Relaxed structures from a DFT study of interstitial H at the Ga core of the 90° Shockley partial in GaAs (F-43m)

They can include metastable forms and reference structures, such as a clean host or a free molecule. Learned potentials proposed many of the starting structures, and made any amorphous part.

The defect in the dipole's cell (As288Ga288H, charge +2, net moment 1 μB), relaxed in r2SCAN:
577
Lattice="19.6274 -19.6999 0.0151 21.968 19.6999 -0.0305 0 0 16.0337" pbc="T T T"
As 20.427 -16.827 0.013
Ga 22.713 -15.993 0.014
As 15.68 -13.535 0.012
As 22.618 -13.538 0.01
Ga 18 -12.713 0.012
As 10.98 -10.259 0.022
As 17.969 -10.252 0.007
Ga 20.287 -9.436 0.005
As 20.324 -6.976 0.001
As 27.199 -6.985 -0.002
Ga 22.641 -6.152 -0.001
Ga 29.504 -6.199 0.017
Ga 8.591 -6.131 0.017
As 8.497 -3.671 0.019
As 22.764 -3.691 -0.006
As 29.562 -3.743 0.01
Ga 3.806 -2.869 0.017
Ga 1.102 0.416 0.026
As 35.446 2.823 0.004
As 21.149 2.874 -0.009
Ga 23.482 3.712 -0.01
Ga 37.757 3.707 -0.01
Ga 16.674 3.771 -0.006
As 30.602 6.102 0.03
As 16.716 6.198 0.001
As 23.585 6.165 -0.005
Ga 19.015 6.999 -0.005
Ga 25.916 6.976 0
Ga 32.939 6.951 0
As 12.132 9.414 -0.013
As 19.025 9.441 0
As 25.948 9.436 -0.002
Ga 14.429 10.208 0.024
Ga 21.324 10.266 -0.007
Ga 28.273 10.254 0.011
As 21.281 12.72 -0.01
As 28.244 12.719 -0.005
Ga 16.689 13.464 -0.01
Ga 23.584 13.542 -0.012
As 23.472 15.996 -0.021
Ga 18.851 16.797 -0.02
As 3.447 -0.418 0.086
Ga 7.861 0.399 0.06
Ga 30.588 3.617 0.084
As 14.404 12.645 0.067
Ga 31.873 -3.017 0.215
Ga 14.274 0.667 0.159
H 12.691 0.482 0.584
As 32.432 -0.628 0.725
Ga 11.256 0.629 1.533
As 34.725 -0.619 1.742
Ga 12.174 -6.074 1.946
As 12.234 -3.583 1.858
As 28.79 -0.475 1.945
Ga 24.337 0.429 1.928
As 10.944 3.006 1.91
Ga 8.688 7.024 1.947
As 16.982 -16.819 2.014
Ga 19.285 -15.986 2.019
As 19.168 -13.534 2.014
As 26.037 -13.503 1.992
Ga 14.471 -12.751 2.017
Ga 21.471 -12.713 2.012
As 14.467 -10.268 2.01
As 21.437 -10.259 2.007
As 28.301 -10.25 1.988
Ga 30.611 -9.503 1.999
Ga 9.816 -9.402 2.03
Ga 16.801 -9.442 2.013
Ga 23.737 -9.43 2.006
As 30.605 -7.079 2.006
As 16.843 -6.972 2.015
As 23.767 -6.979 2.002
As 9.825 -6.908 2.016
Ga 19.179 -6.159 2.008
Ga 26.071 -6.171 1.999
As 5.021 -3.675 2.028
As 19.311 -3.697 2.01
As 26.165 -3.715 1.995
Ga 35.107 -3.038 2.008
Ga 21.649 -2.859 1.997
Ga 28.47 -2.932 2.01
Ga 14.675 -2.843 1.968
As 21.983 -0.411 1.978
Ga 17.537 0.42 2.024
Ga 39.277 0.43 1.977
As 4.23 2.872 2.003
As 17.727 2.875 2
As 24.64 2.875 1.984
Ga 34.156 3.569 2.008
Ga 20.035 3.707 1.998
Ga 27.014 3.671 1.995
Ga 6.476 3.76 1.965
Ga 13.223 3.817 1.986
As 27.089 6.139 1.999
As 34.101 6.07 1.995
As 13.265 6.234 1.996
As 20.133 6.159 2
Ga 29.438 6.939 2.041
Ga 15.574 6.988 2.006
Ga 22.443 6.991 2
As 15.58 9.42 2.023
As 22.474 9.447 2
As 29.462 9.427 2.015
Ga 17.872 10.241 2.006
Ga 24.789 10.27 2.001
As 17.832 12.687 2.006
As 24.761 12.731 1.996
Ga 20.118 13.523 1.996
Ga 27.077 13.563 2.002
As 20.006 15.976 1.985
Ga 22.286 16.815 1.983
As 21.967 19.272 1.995
Ga 32.89 -6.302 2.114
Ga 7.336 -2.801 2.063
As 15.239 -0.425 2.072
Ga 4.636 0.426 2.076
As 31.709 2.77 2.137
As 32.855 -3.873 2.239
As 7.023 -0.346 2.215
Ga 31.034 0.396 2.452
As 11.77 -0.396 3.702
Ga 11.16 -2.803 3.918
As 38.077 -0.432 3.917
Ga 27.648 0.406 3.901
Ga 35.693 0.413 3.88
As 9.836 6.258 3.946
As 20.439 -16.825 4.022
Ga 22.726 -15.992 4.025
As 15.676 -13.546 4.016
As 22.615 -13.543 4.017
Ga 17.997 -12.722 4.016
Ga 24.901 -12.716 4.011
As 10.981 -10.268 4.027
As 17.97 -10.262 4.013
As 24.862 -10.272 4.008
Ga 27.154 -9.472 3.998
Ga 13.304 -9.401 4.006
Ga 20.288 -9.443 4.011
As 20.327 -6.985 4.008
As 27.156 -7.041 4.003
As 13.325 -6.909 3.983
Ga 29.466 -6.333 4.009
Ga 22.64 -6.155 4.005
Ga 15.681 -6.124 4.014
Ga 8.668 -6.023 4.028
As 29.459 -3.919 3.998
As 36.238 -3.769 4.031
As 15.781 -3.651 4.02
As 22.761 -3.699 3.999
As 8.686 -3.51 4.031
Ga 3.787 -2.879 4.023
Ga 18.168 -2.859 4.01
Ga 25.076 -2.874 3.996
As 3.461 -0.422 4.04
As 25.349 -0.422 3.97
Ga 1.134 0.422 4.008
Ga 14.066 0.437 4.018
Ga 20.89 0.425 4.014
As 28.15 2.828 4.023
As 14.296 2.888 3.965
As 21.158 2.875 4
As 35.416 2.855 3.996
As 7.56 2.999 3.997
Ga 16.599 3.701 3.996
Ga 23.493 3.707 3.993
Ga 37.754 3.696 3.98
Ga 9.822 3.84 3.956
As 16.684 6.148 4.008
As 23.598 6.166 3.999
Ga 32.941 6.938 4.009
Ga 12.132 7.027 3.998
Ga 18.988 6.969 4.002
Ga 25.929 6.987 4.001
As 12.128 9.449 4.006
As 19.013 9.417 4.005
As 25.97 9.456 4.001
Ga 14.439 10.198 4.036
Ga 21.312 10.253 4.004
Ga 28.301 10.294 4.01
As 21.274 12.707 4
As 28.303 12.779 4
Ga 16.689 13.481 4.018
Ga 23.575 13.532 3.997
As 23.459 15.987 3.989
Ga 18.852 16.817 3.981
As 18.54 -0.415 4.062
Ga 30.572 3.609 4.132
As 30.597 6.095 4.073
As 14.423 12.624 4.077
Ga 31.669 -3.045 4.242
Ga 8.055 0.613 4.298
As 31.154 -0.64 4.77
Ga 10.299 0.634 5.335
As 28.852 -0.624 5.759
As 34.778 -0.483 5.927
Ga 39.25 0.419 5.931
As 10.932 2.944 5.911
As 16.96 -16.827 6.018
Ga 19.271 -15.997 6.024
As 19.159 -13.543 6.023
As 26.039 -13.496 6.029
Ga 14.508 -12.708 6.02
Ga 21.464 -12.723 6.022
As 21.429 -10.268 6.018
As 14.484 -10.239 6.007
As 28.305 -10.249 6.004
Ga 30.608 -9.48 6.028
Ga 9.817 -9.405 6.031
Ga 16.815 -9.43 6.014
Ga 23.729 -9.443 6.01
As 30.603 -7.052 6.036
As 16.853 -6.968 6.006
As 23.754 -6.994 6.011
As 9.827 -6.911 6.029
Ga 19.187 -6.158 6.01
Ga 26.058 -6.202 6.009
Ga 12.173 -6.077 6.007
As 26.127 -3.757 6.008
As 5.003 -3.7 6.019
As 19.316 -3.7 6.004
As 12.229 -3.584 6.004
Ga 28.426 -3.028 5.984
Ga 21.654 -2.865 6.005
Ga 35.08 -2.946 6.018
Ga 7.31 -2.823 6.023
Ga 14.637 -2.812 6.045
As 21.988 -0.418 6.013
Ga 17.352 0.427 6.05
Ga 24.31 0.44 5.994
As 4.231 2.881 6.021
As 17.697 2.867 6.005
As 24.622 2.884 6.005
Ga 13.212 3.746 5.957
Ga 20.022 3.696 6.001
Ga 26.98 3.699 6
Ga 34.236 3.686 6.038
Ga 6.486 3.768 6.024
As 34.155 6.149 6.012
As 13.255 6.182 5.987
As 20.124 6.151 6.006
As 27.078 6.159 6.013
Ga 8.698 7.019 5.97
Ga 15.557 6.969 6.012
Ga 22.439 6.98 6.002
Ga 29.422 6.968 6.049
As 15.575 9.406 6.036
As 22.471 9.436 6.005
As 29.456 9.446 6.023
Ga 17.871 10.224 6.01
Ga 24.787 10.257 6.005
As 17.841 12.667 6.009
As 24.754 12.717 6
Ga 20.119 13.529 6.002
Ga 27.07 13.543 5.999
As 20.008 15.986 5.99
Ga 22.289 16.824 5.992
As 21.978 19.283 5.971
Ga 32.899 -6.29 6.091
As 6.789 -0.405 6.128
As 14.944 -0.354 6.147
Ga 4.489 0.425 6.078
As 32.867 -3.858 6.172
As 31.909 2.821 6.151
Ga 32.552 0.44 6.46
As 10.288 -0.385 7.662
Ga 10.839 -2.803 7.925
As 25.511 -0.422 7.932
Ga 27.905 0.418 7.894
Ga 35.931 0.388 7.882
Ga 9.861 3.795 7.928
As 20.431 -16.825 8.03
Ga 22.718 -15.991 8.034
As 15.679 -13.534 8.028
As 22.619 -13.537 8.027
Ga 17.999 -12.713 8.029
Ga 24.897 -12.674 8.021
As 10.98 -10.258 8.039
As 17.968 -10.253 8.023
As 24.875 -10.233 8.017
Ga 13.313 -9.428 8.016
Ga 20.287 -9.437 8.021
Ga 27.177 -9.43 8.007
As 13.353 -6.952 7.993
As 20.324 -6.978 8.018
As 27.2 -6.986 8.015
Ga 15.701 -6.153 8.013
Ga 22.641 -6.154 8.016
Ga 29.504 -6.2 8.034
Ga 8.602 -6.121 8.034
As 36.229 -3.795 8.004
As 8.516 -3.655 8.037
As 15.827 -3.691 8.006
As 22.765 -3.694 8.012
As 29.563 -3.744 8.027
Ga 3.812 -2.868 8.035
Ga 18.19 -2.876 8.011
Ga 25.086 -2.863 8.006
As 18.527 -0.429 8.004
As 38.227 -0.439 7.967
Ga 1.107 0.418 8.041
Ga 20.857 0.426 7.994
As 35.446 2.823 8.021
As 7.625 2.898 8.009
As 21.143 2.872 8.007
As 28.187 2.856 7.98
As 14.319 3.017 8.002
Ga 16.636 3.745 8.006
Ga 23.479 3.712 8.006
Ga 37.756 3.708 8.006
As 30.602 6.102 8.047
As 9.838 6.22 7.966
As 16.7 6.18 8.017
As 23.584 6.165 8.012
Ga 12.134 6.994 7.992
Ga 19.002 6.989 8.011
Ga 25.916 6.978 8.017
Ga 32.939 6.951 8.017
As 12.133 9.418 8.003
As 19.021 9.434 8.017
As 25.95 9.439 8.015
Ga 14.43 10.21 8.041
Ga 21.321 10.263 8.009
Ga 28.276 10.26 8.028
As 21.281 12.718 8.007
As 28.252 12.728 8.012
Ga 16.689 13.464 8.006
Ga 23.585 13.542 8.005
As 23.476 15.997 7.997
Ga 18.85 16.797 7.997
As 3.455 -0.417 8.103
Ga 7.942 0.438 8.105
Ga 30.589 3.617 8.101
As 14.404 12.646 8.084
Ga 31.873 -3.017 8.232
Ga 13.944 0.627 8.204
As 32.431 -0.628 8.741
Ga 11.549 0.636 9.474
As 34.725 -0.619 9.758
As 12.233 -3.591 9.883
Ga 24.337 0.429 9.94
As 10.954 2.97 9.932
As 16.981 -16.818 10.029
Ga 19.284 -15.985 10.034
As 19.168 -13.534 10.03
As 26.04 -13.499 10.01
Ga 14.471 -12.751 10.034
Ga 21.471 -12.713 10.028
As 14.466 -10.267 10.027
As 21.437 -10.259 10.023
As 28.303 -10.251 10.006
Ga 30.612 -9.502 10.017
Ga 9.815 -9.402 10.047
Ga 16.8 -9.443 10.029
Ga 23.737 -9.431 10.023
As 30.605 -7.078 10.024
As 16.842 -6.973 10.029
As 23.768 -6.98 10.02
As 9.825 -6.907 10.036
Ga 19.179 -6.161 10.023
Ga 26.072 -6.172 10.016
Ga 12.173 -6.079 9.966
As 5.029 -3.67 10.046
As 19.308 -3.699 10.023
As 26.166 -3.716 10.012
Ga 35.107 -3.038 10.024
Ga 21.647 -2.861 10.012
Ga 28.471 -2.933 10.027
Ga 14.661 -2.846 9.986
As 28.792 -0.476 9.963
As 21.981 -0.413 9.986
Ga 17.474 0.43 10.011
Ga 39.273 0.43 9.989
As 4.236 2.874 10.022
As 17.709 2.876 10.012
As 24.639 2.874 9.999
Ga 34.156 3.57 10.025
Ga 20.025 3.705 10.011
Ga 27.014 3.671 10.011
Ga 6.482 3.765 9.991
Ga 13.207 3.838 10.003
As 27.089 6.139 10.015
As 34.101 6.07 10.012
As 13.267 6.249 10.018
As 20.127 6.157 10.015
Ga 8.693 7.022 9.965
Ga 15.576 6.99 10.024
Ga 22.439 6.99 10.016
As 15.581 9.422 10.04
As 22.473 9.446 10.016
As 29.462 9.427 10.031
Ga 17.873 10.242 10.022
Ga 24.789 10.271 10.017
As 17.833 12.688 10.022
As 24.763 12.732 10.012
Ga 20.118 13.523 10.012
Ga 27.081 13.567 10.019
As 20.006 15.975 10
Ga 22.285 16.815 9.998
As 21.961 19.271 10.003
Ga 32.89 -6.302 10.131
Ga 7.348 -2.795 10.081
As 15.151 -0.415 10.056
Ga 4.652 0.429 10.087
Ga 29.438 6.94 10.057
As 7.051 -0.338 10.229
As 31.709 2.77 10.154
As 32.855 -3.872 10.256
Ga 31.036 0.395 10.47
As 11.778 -0.385 11.737
Ga 11.169 -2.788 11.941
As 38.078 -0.432 11.932
Ga 27.648 0.406 11.916
Ga 35.693 0.413 11.896
As 20.436 -16.825 12.036
Ga 22.723 -15.991 12.041
As 15.675 -13.546 12.033
As 22.614 -13.543 12.033
Ga 17.997 -12.721 12.032
Ga 24.9 -12.715 12.028
As 10.981 -10.268 12.044
As 17.97 -10.262 12.029
As 24.861 -10.272 12.025
Ga 27.154 -9.472 12.014
Ga 13.303 -9.401 12.024
Ga 20.288 -9.443 12.027
As 20.327 -6.985 12.023
As 27.156 -7.041 12.02
As 13.323 -6.909 12.004
Ga 29.466 -6.333 12.027
Ga 22.64 -6.155 12.021
Ga 15.681 -6.128 12.029
Ga 8.669 -6.018 12.047
As 29.46 -3.919 12.016
As 36.238 -3.769 12.048
As 15.78 -3.656 12.03
As 22.76 -3.699 12.014
Ga 3.784 -2.879 12.037
Ga 18.165 -2.862 12.022
Ga 25.076 -2.874 12.011
As 3.446 -0.424 12.036
As 18.525 -0.415 12.041
As 25.348 -0.422 11.984
Ga 1.125 0.422 12.012
Ga 20.881 0.426 12.011
As 28.15 2.828 12.038
As 14.295 2.887 11.976
As 21.155 2.874 12.01
As 35.416 2.854 12.013
As 7.565 3 12.018
Ga 16.596 3.701 12.016
Ga 23.492 3.707 12.006
Ga 37.754 3.696 11.996
Ga 9.835 3.829 11.973
As 16.685 6.148 12.025
As 23.597 6.166 12.013
As 9.84 6.25 11.964
Ga 32.941 6.937 12.026
Ga 12.131 7.03 12.02
Ga 18.988 6.969 12.019
Ga 25.929 6.987 12.016
As 19.013 9.417 12.021
As 12.128 9.451 12.025
As 25.97 9.456 12.017
Ga 21.312 10.253 12.02
Ga 28.301 10.295 12.027
As 21.273 12.707 12.016
As 28.304 12.78 12.018
Ga 16.69 13.482 12.034
Ga 23.574 13.531 12.013
As 23.457 15.985 12.004
Ga 18.852 16.817 11.997
As 8.691 -3.505 12.052
Ga 14.064 0.433 12.057
Ga 30.572 3.609 12.149
As 30.596 6.095 12.089
Ga 14.439 10.198 12.053
As 14.423 12.624 12.094
Ga 31.669 -3.045 12.259
Ga 8.057 0.614 12.323
As 31.154 -0.64 12.788
Ga 10.295 0.63 13.373
As 28.851 -0.623 13.776
As 34.78 -0.483 13.945
Ga 39.251 0.418 13.947
As 10.938 2.939 13.938
As 16.959 -16.827 14.034
Ga 19.269 -15.998 14.039
As 19.158 -13.543 14.04
As 26.036 -13.499 14.045
Ga 14.508 -12.709 14.037
Ga 21.463 -12.723 14.039
As 21.428 -10.267 14.034
As 28.304 -10.25 14.019
As 14.485 -10.24 14.025
Ga 30.606 -9.48 14.047
Ga 9.817 -9.405 14.048
Ga 16.815 -9.431 14.031
Ga 23.728 -9.442 14.027
As 16.854 -6.968 14.022
As 23.753 -6.993 14.028
As 9.826 -6.911 14.047
Ga 19.187 -6.157 14.025
Ga 26.058 -6.201 14.026
Ga 12.171 -6.071 14.028
As 26.126 -3.756 14.024
As 4.995 -3.706 14.034
As 19.317 -3.698 14.017
As 12.224 -3.574 14.031
Ga 28.426 -3.027 14.001
Ga 21.655 -2.863 14.019
Ga 35.08 -2.946 14.035
Ga 7.296 -2.824 14.035
As 21.98 -0.416 14.018
Ga 24.305 0.441 14.005
As 4.223 2.878 14.034
As 17.709 2.871 14.02
As 24.62 2.884 14.019
Ga 13.219 3.74 13.969
Ga 20.03 3.698 14.016
Ga 26.979 3.698 14.015
Ga 6.48 3.764 14.041
As 34.155 6.149 14.029
As 13.257 6.178 14.007
As 20.128 6.152 14.022
As 27.078 6.159 14.028
Ga 8.694 7.017 13.983
Ga 15.559 6.97 14.03
Ga 22.442 6.98 14.018
As 22.471 9.436 14.022
As 29.456 9.445 14.039
Ga 17.872 10.224 14.026
Ga 24.786 10.255 14.021
As 17.841 12.668 14.026
As 24.75 12.714 14.016
Ga 20.119 13.529 14.018
Ga 27.065 13.539 14.015
As 20.007 15.986 14.006
Ga 22.288 16.824 14.007
As 21.979 19.284 13.984
As 30.603 -7.052 14.054
Ga 32.899 -6.29 14.108
Ga 14.644 -2.833 14.064
As 6.735 -0.411 14.11
As 15.032 -0.382 14.125
Ga 4.455 0.418 14.077
Ga 17.407 0.424 14.053
Ga 34.236 3.686 14.055
Ga 29.422 6.968 14.065
As 15.575 9.406 14.053
As 32.868 -3.858 14.189
As 31.909 2.821 14.168
Ga 32.553 0.44 14.477
As 10.156 -0.407 15.678
Ga 10.809 -2.803 15.946
As 25.504 -0.42 15.948
Ga 27.901 0.418 15.91
Ga 35.934 0.388 15.9
Ga 9.836 3.797 15.932
Ga 24.896 -12.675 16.036
As 24.874 -10.233 16.034
Ga 13.313 -9.428 16.033
Ga 27.176 -9.43 16.023
As 13.354 -6.951 16.009
Ga 15.703 -6.157 16.032
As 36.229 -3.796 16.021
As 15.838 -3.696 16.025
Ga 18.201 -2.874 16.028
Ga 25.084 -2.861 16.023
As 18.554 -0.429 16.025
As 38.231 -0.438 15.986
Ga 20.874 0.426 16.013
As 7.611 2.879 16.021
As 28.186 2.856 15.997
As 14.367 3.055 16.014
As 9.831 6.221 15.98
Ga 12.131 6.987 16.008
